Relaxed structures from a DFT study of the etch step HF(g) → F (on 1 Ti) + H (on 1 O) (HF splitting its H-F bond, starting over Ti and O) on bare anatase TiO2(001)

They can include metastable forms and reference structures, such as a clean host or a free molecule. Learned potentials proposed many of the starting structures, and made any amorphous part.

A slab (FHO72Ti36), relaxed in r2SCAN+rVV10 with the first 54 atoms held:
110
Lattice="11.3252 0 0 0 11.3252 0 0 0 25" pbc="T T F"
O 3.769 2.027 6
O 7.544 2.027 6
O 11.319 2.027 6
O 3.769 5.802 6
O 7.544 5.802 6
O 11.319 5.802 6
O 3.769 9.577 6
O 7.544 9.577 6
O 11.319 9.577 6
Ti 3.769 3.681 6.552
Ti 7.544 3.681 6.552
Ti 11.319 3.681 6.552
Ti 3.769 7.456 6.552
Ti 7.544 7.456 6.552
Ti 11.319 7.456 6.552
Ti 3.769 11.231 6.552
Ti 7.544 11.231 6.552
Ti 11.319 11.231 6.552
O 1.882 0.134 6.915
O 5.657 0.134 6.915
O 9.432 0.134 6.915
O 1.882 3.909 6.915
O 5.657 3.909 6.915
O 9.432 3.909 6.915
O 1.882 7.684 6.915
O 5.657 7.684 6.915
O 9.432 7.684 6.915
O 3.769 3.637 8.476
O 7.544 3.637 8.476
O 11.319 3.637 8.476
O 3.769 7.412 8.476
O 7.544 7.412 8.476
O 11.319 7.412 8.476
O 3.769 11.187 8.476
O 7.544 11.187 8.476
O 11.319 11.187 8.476
Ti 1.881 3.761 8.87
Ti 5.657 3.761 8.87
Ti 9.432 3.761 8.87
Ti 1.881 7.536 8.87
Ti 5.657 7.536 8.87
Ti 9.432 7.536 8.87
Ti 1.881 11.311 8.87
Ti 5.657 11.311 8.87
Ti 9.432 11.311 8.87
O 1.881 1.839 9.29
O 5.657 1.839 9.29
O 9.432 1.839 9.29
O 1.881 5.614 9.29
O 5.657 5.614 9.29
O 9.432 5.614 9.29
O 1.881 9.389 9.29
O 5.657 9.389 9.29
O 9.432 9.389 9.29
O 1.813 3.728 10.872
O 5.66 3.725 10.859
O 9.505 3.728 10.872
O 1.892 7.506 10.852
O 5.66 7.497 10.859
O 9.426 7.506 10.852
O 1.921 11.277 10.85
O 5.659 11.285 10.86
O 9.398 11.277 10.85
Ti 1.914 9.41 11.248
Ti 9.404 9.412 11.248
Ti 1.849 1.863 11.277
Ti 5.659 1.879 11.291
Ti 9.469 1.864 11.278
Ti 1.844 5.638 11.29
Ti 5.659 5.648 11.288
Ti 9.474 5.639 11.29
Ti 5.659 9.427 11.268
O 11.322 9.364 11.622
O 11.321 1.664 11.677
O 3.754 1.783 11.685
O 7.564 1.783 11.685
O 3.762 5.513 11.678
O 7.557 5.513 11.678
O 11.322 5.668 11.714
O 3.784 9.297 11.658
O 7.534 9.297 11.658
O 5.659 1.991 13.243
O 1.87 5.822 13.242
O 5.659 5.773 13.245
O 9.448 5.822 13.242
O 1.889 9.536 13.196
O 9.429 9.536 13.196
O 5.659 9.576 13.227
O 1.828 1.95 13.254
O 9.49 1.95 13.254
Ti 11.322 9.464 13.511
Ti 3.756 1.785 13.596
Ti 7.562 1.785 13.596
Ti 3.758 5.551 13.588
Ti 7.56 5.551 13.588
Ti 3.78 9.341 13.591
Ti 7.538 9.341 13.591
Ti 11.322 1.528 13.691
Ti 11.322 6.093 13.73
O 3.756 0.123 14.135
O 7.562 0.123 14.135
O 3.739 3.884 14.114
O 7.579 3.884 14.114
O 3.779 7.692 14.136
O 7.54 7.692 14.136
O 11.321 11.186 14.243
O 11.322 7.819 14.27
F 11.322 2.512 15.214
O 11.322 5.131 15.207
H 11.322 4.166 15.354

A slab (FHO72Ti36), relaxed in r2SCAN+rVV10 with the first 54 atoms held:
110
Lattice="11.3252 0 0 0 11.3252 0 0 0 25" pbc="T T F"
O 3.769 2.027 6
O 7.544 2.027 6
O 11.319 2.027 6
O 3.769 5.802 6
O 7.544 5.802 6
O 11.319 5.802 6
O 3.769 9.577 6
O 7.544 9.577 6
O 11.319 9.577 6
Ti 3.769 3.681 6.552
Ti 7.544 3.681 6.552
Ti 11.319 3.681 6.552
Ti 3.769 7.456 6.552
Ti 7.544 7.456 6.552
Ti 11.319 7.456 6.552
Ti 3.769 11.231 6.552
Ti 7.544 11.231 6.552
Ti 11.319 11.231 6.552
O 1.882 0.134 6.915
O 5.657 0.134 6.915
O 9.432 0.134 6.915
O 1.882 3.909 6.915
O 5.657 3.909 6.915
O 9.432 3.909 6.915
O 1.882 7.684 6.915
O 5.657 7.684 6.915
O 9.432 7.684 6.915
O 3.769 3.637 8.476
O 7.544 3.637 8.476
O 11.319 3.637 8.476
O 3.769 7.412 8.476
O 7.544 7.412 8.476
O 11.319 7.412 8.476
O 3.769 11.187 8.476
O 7.544 11.187 8.476
O 11.319 11.187 8.476
Ti 1.881 3.761 8.87
Ti 5.657 3.761 8.87
Ti 9.432 3.761 8.87
Ti 1.881 7.536 8.87
Ti 5.657 7.536 8.87
Ti 9.432 7.536 8.87
Ti 1.881 11.311 8.87
Ti 5.657 11.311 8.87
Ti 9.432 11.311 8.87
O 1.881 1.839 9.29
O 5.657 1.839 9.29
O 9.432 1.839 9.29
O 1.881 5.614 9.29
O 5.657 5.614 9.29
O 9.432 5.614 9.29
O 1.881 9.389 9.29
O 5.657 9.389 9.29
O 9.432 9.389 9.29
O 1.896 3.731 10.852
O 5.66 3.72 10.858
O 9.422 3.73 10.852
O 1.918 7.502 10.852
O 5.659 7.507 10.861
O 9.4 7.501 10.852
O 1.813 11.284 10.873
O 5.659 11.28 10.861
O 9.505 11.284 10.873
Ti 1.914 5.636 11.246
Ti 9.404 5.639 11.247
Ti 1.853 1.856 11.278
Ti 5.659 1.873 11.288
Ti 9.464 1.859 11.278
Ti 5.659 5.653 11.266
Ti 1.84 9.408 11.289
Ti 5.66 9.429 11.294
Ti 9.48 9.411 11.29
O 11.322 5.618 11.617
O 3.756 1.751 11.682
O 7.562 1.751 11.682
O 11.321 1.939 11.699
O 3.784 5.523 11.656
O 7.534 5.523 11.656
O 11.322 9.247 11.682
O 3.76 9.329 11.681
O 7.558 9.329 11.681
O 5.659 1.982 13.244
O 1.888 5.726 13.196
O 9.43 5.726 13.196
O 5.659 5.763 13.229
O 1.846 9.466 13.246
O 5.659 9.525 13.247
O 9.472 9.467 13.246
O 1.848 1.995 13.259
O 9.47 1.996 13.259
Ti 11.322 5.703 13.508
Ti 3.761 1.766 13.594
Ti 7.557 1.766 13.594
Ti 3.779 5.543 13.588
Ti 7.539 5.543 13.589
Ti 3.754 9.301 13.59
Ti 7.564 9.301 13.59
Ti 11.322 2.319 13.679
Ti 11.321 9.078 13.753
O 3.745 0.102 14.113
O 7.573 0.102 14.113
O 3.769 3.888 14.137
O 7.549 3.888 14.137
O 3.763 7.632 14.119
O 7.555 7.632 14.119
O 11.322 3.999 14.234
O 11.322 7.363 14.273
F 11.322 1.324 15.182
O 11.321 10.006 15.261
H 11.321 10.968 15.408
